Relaxed crystal structures

La3TaO7 (Pnma), relaxed in r2SCAN:
{"group": "Pnma", "cell": {"a": 7.757, "b": 11.184, "c": 7.666}, "sites": [["La", "4c", 0.0063, 0.25, 0.2239], ["La", "8d", 0.2495, 0.4771, 0.5472], ["Ta", "4c", 0.0017, 0.25, 0.7495], ["O", "8d", 0.9627, 0.3794, 0.5829], ["O", "8d", 0.0321, 0.3711, 0.9448], ["O", "8d", 0.2527, 0.381, 0.274], ["O", "4c", 0.2471, 0.25, 0.6847]]}

Sm3O3(AsO4) (P21/c), relaxed in r2SCAN:
{"group": "P2_1/c", "cell": {"a": 10.383, "b": 11.136, "c": 5.478, "beta": 89.93}, "sites": [["Sm", "4e", 0.9005, 0.145, 0.4923], ["Sm", "4e", 0.3883, 0.1289, 0.5168], ["Sm", "4e", 0.6194, 0.133, 0.022], ["As", "4e", 0.1449, 0.1084, 0.0082], ["O", "4e", 0.2666, 0.1902, 0.1171], ["O", "4e", 0.0296, 0.1915, 0.8706], ["O", "4e", 0.0842, 0.0369, 0.2585], ["O", "4e", 0.2077, 0.0108, 0.7949], ["O", "4e", 0.7735, 0.2603, 0.2533], ["O", "4e", 0.5031, 0.2502, 0.273], ["O", "4e", 0.4836, -0.0017, 0.2525]]}

Sm3VO7 (P21/c), relaxed in r2SCAN:
{"group": "P2_1/c", "cell": {"a": 10.356, "b": 11.158, "c": 5.481, "beta": 89.91}, "sites": [["Sm", "4e", 0.8987, 0.1451, 0.4864], ["Sm", "4e", 0.3869, 0.1262, 0.5215], ["Sm", "4e", 0.6183, 0.1346, 0.0242], ["V", "4e", 0.1423, 0.1045, -0.0015], ["O", "4e", 0.2627, 0.1891, 0.1016], ["O", "4e", 0.0294, 0.1939, 0.8595], ["O", "4e", 0.0822, 0.0351, 0.2576], ["O", "4e", 0.2121, 0.0064, 0.7809], ["O", "4e", 0.7701, 0.2636, 0.2516], ["O", "4e", 0.4988, 0.25, 0.2759], ["O", "4e", 0.4811, 0.998, 0.2531]]}

Sm3O3(PO4) (P21/c), relaxed in r2SCAN:
{"group": "P2_1/c", "cell": {"a": 7.646, "b": 11.833, "c": 8.039, "beta": 105.5}, "sites": [["Sm", "4e", 0.6522, 0.7623, 0.6489], ["Sm", "4e", 0.6676, 0.0807, 0.687], ["Sm", "4e", 0.6523, 0.0928, 0.1537], ["P", "4e", -0.0014, 0.8342, 0.8978], ["O", "4e", 0.8927, 0.9073, 0.7409], ["O", "4e", 0.8553, 0.7751, 0.9667], ["O", "4e", 0.1342, 0.9097, 0.0265], ["O", "4e", 0.1179, 0.7478, 0.8327], ["O", "4e", 0.4736, 0.9199, 0.6158], ["O", "4e", 0.5221, 0.9154, 0.1236], ["O", "4e", 0.4924, 0.7444, 0.8616]]}

Sm3O3(PO4) (C2/m), relaxed in r2SCAN:
{"group": "C2/m", "cell": {"a": 12.87, "b": 13.003, "c": 12.193, "beta": 108.34}, "sites": [["Sm", "4g", 0, 0.1943, 0], ["Sm", "8j", 0.0074, 0.1743, 0.3116], ["Sm", "8j", 0.1502, 0.3255, 0.5537], ["Sm", "8j", 0.1788, 0.3456, 0.2285], ["Sm", "8j", 0.181, 0.3424, 0.8867], ["P", "4i", 0.1608, 0, 0.8902], ["P", "4i", 0.169, 0, 0.2684], ["P", "4i", 0.4959, 0, 0.68], ["O", "4h", 0, 0.2112, 0.5], ["O", "4i", 0.0722, 0, 0.3208], ["O", "4i", 0.2045, 0, 0.7848], ["O", "4i", 0.2598, 0, 0.0015], ["O", "4i", 0.2755, 0, 0.3746], ["O", "4i", 0.3874, 0, 0.7112], ["O", "4i", 0.4055, 0, 0.209], ["O", "8j", 0.0022, 0.2884, 0.1637], ["O", "8j", 0.0032, 0.4023, 0.3898], ["O", "8j", 0.0922, 0.097, 0.8867], ["O", "8j", 0.1609, 0.2432, 0.7222], ["O", "8j", 0.1615, 0.0982, 0.196], ["O", "8j", 0.1697, 0.2752, 0.0554], ["O", "8j", 0.1746, 0.2532, 0.3886]]}

Ho3O3(AsO4) (C2/m), relaxed in r2SCAN:
{"group": "C2/m", "cell": {"a": 12.721, "b": 12.551, "c": 12.076, "beta": 107.92}, "sites": [["Ho", "4g", 0, 0.2116, 0], ["Ho", "8j", 0.0084, 0.1811, 0.3121], ["Ho", "8j", 0.1481, 0.3174, 0.5522], ["Ho", "8j", 0.1815, 0.3435, 0.2296], ["Ho", "8j", 0.1821, 0.3391, 0.8857], ["As", "4i", 0.1528, 0, 0.8907], ["As", "4i", 0.1733, 0, 0.2698], ["As", "4i", 0.4969, 0, 0.6803], ["O", "4h", 0, 0.2037, 0.5], ["O", "4i", 0.0632, 0, 0.3239], ["O", "4i", 0.2081, 0, 0.7798], ["O", "4i", 0.2567, 0, 0.0157], ["O", "4i", 0.2877, 0, 0.3914], ["O", "4i", 0.3784, 0, 0.7159], ["O", "4i", 0.3889, 0, 0.2049], ["O", "8j", 0.0038, 0.2995, 0.1655], ["O", "8j", 0.0051, 0.3883, 0.3956], ["O", "8j", 0.0764, 0.1099, 0.8833], ["O", "8j", 0.1588, 0.2412, 0.7218], ["O", "8j", 0.1656, 0.1118, 0.1905], ["O", "8j", 0.1719, 0.283, 0.0552], ["O", "8j", 0.1766, 0.2518, 0.389]]}

Lu3VO7 (C2/m), relaxed in r2SCAN:
{"group": "C2/m", "cell": {"a": 12.589, "b": 12.383, "c": 11.938, "beta": 107.6}, "sites": [["Lu", "4g", 0, 0.2207, 0], ["Lu", "8j", 0.0093, 0.1814, 0.3121], ["Lu", "8j", 0.1471, 0.3163, 0.5515], ["Lu", "8j", 0.1835, 0.3449, 0.2304], ["Lu", "8j", 0.1835, 0.34, 0.8851], ["V", "4i", 0.1463, 0, 0.889], ["V", "4i", 0.1767, 0, 0.277], ["V", "4i", 0.4974, 0, 0.6825], ["O", "4h", 0, 0.1998, 0.5], ["O", "4i", 0.0594, 0, 0.3251], ["O", "4i", 0.2001, 0, 0.7732], ["O", "4i", 0.254, 0, 0.0142], ["O", "4i", 0.2925, 0, 0.4036], ["O", "4i", 0.3771, 0, 0.7226], ["O", "4i", 0.38, 0, 0.2082], ["O", "8j", 0.004, 0.3058, 0.1666], ["O", "8j", 0.0065, 0.3868, 0.3972], ["O", "8j", 0.0685, 0.1123, 0.8862], ["O", "8j", 0.1576, 0.241, 0.7224], ["O", "8j", 0.1692, 0.113, 0.1954], ["O", "8j", 0.1731, 0.2862, 0.0552], ["O", "8j", 0.177, 0.2526, 0.389]]}

Ho3NbO7 (P21/c), relaxed in PBEsol:
{"group": "P2_1/c", "cell": {"a": 10.366, "b": 10.548, "c": 5.301, "beta": 90.33}, "sites": [["Ho", "4e", 0.884, 0.1432, 0.4754], ["Ho", "4e", 0.3935, 0.1278, 0.5253], ["Ho", "4e", 0.6147, 0.1333, 0.0289], ["Nb", "4e", 0.1243, 0.1193, 0.9845], ["O", "4e", 0.2601, 0.1917, 0.1464], ["O", "4e", 0.0256, 0.2299, 0.7665], ["O", "4e", 0.049, 0.0166, 0.2342], ["O", "4e", 0.2228, 0.0129, 0.76], ["O", "4e", 0.7616, 0.2729, 0.2536], ["O", "4e", 0.5011, 0.2502, 0.2825], ["O", "4e", 0.4793, 0.9987, 0.2509]]}

Sm3NbO7 (P21/c), relaxed in r2SCAN:
{"group": "P2_1/c", "cell": {"a": 10.643, "b": 11.016, "c": 5.522, "beta": 90.85}, "sites": [["Sm", "4e", 0.8877, 0.1441, 0.4847], ["Sm", "4e", 0.3891, 0.1276, 0.5189], ["Sm", "4e", 0.6144, 0.1335, 0.0281], ["Nb", "4e", 0.1269, 0.1106, 0.9816], ["O", "4e", 0.2563, 0.1878, 0.1327], ["O", "4e", 0.0267, 0.2204, 0.8023], ["O", "4e", 0.0506, 0.0216, 0.2314], ["O", "4e", 0.2191, 0.0107, 0.7621], ["O", "4e", 0.7626, 0.2701, 0.2553], ["O", "4e", 0.4983, 0.2506, 0.2772], ["O", "4e", 0.4818, 0.9987, 0.2525]]}

Sm3VO7 (C2/m), relaxed in r2SCAN:
{"group": "C2/m", "cell": {"a": 13.012, "b": 13.142, "c": 12.346, "beta": 108.23}, "sites": [["Sm", "4g", 0, 0.2046, 0], ["Sm", "8j", 0.0063, 0.1773, 0.3119], ["Sm", "8j", 0.1498, 0.3219, 0.5531], ["Sm", "8j", 0.1796, 0.3451, 0.2295], ["Sm", "8j", 0.1836, 0.341, 0.8882], ["V", "4i", 0.1572, 0, 0.8845], ["V", "4i", 0.1706, 0, 0.2694], ["V", "4i", 0.5011, 0, 0.6835], ["O", "4h", 0, 0.208, 0.5], ["O", "4i", 0.0609, 0, 0.3206], ["O", "4i", 0.1968, 0, 0.7643], ["O", "4i", 0.2706, 0, -0.0002], ["O", "4i", 0.2842, 0, 0.3911], ["O", "4i", 0.3899, 0, 0.7312], ["O", "4i", 0.3795, 0, 0.2091], ["O", "8j", 0.0014, 0.2951, 0.165], ["O", "8j", 0.0057, 0.3929, 0.3943], ["O", "8j", 0.0847, 0.1067, 0.888], ["O", "8j", 0.1605, 0.244, 0.7226], ["O", "8j", 0.1605, 0.1074, 0.1901], ["O", "8j", 0.1713, 0.2795, 0.0563], ["O", "8j", 0.1746, 0.2526, 0.3884]]}
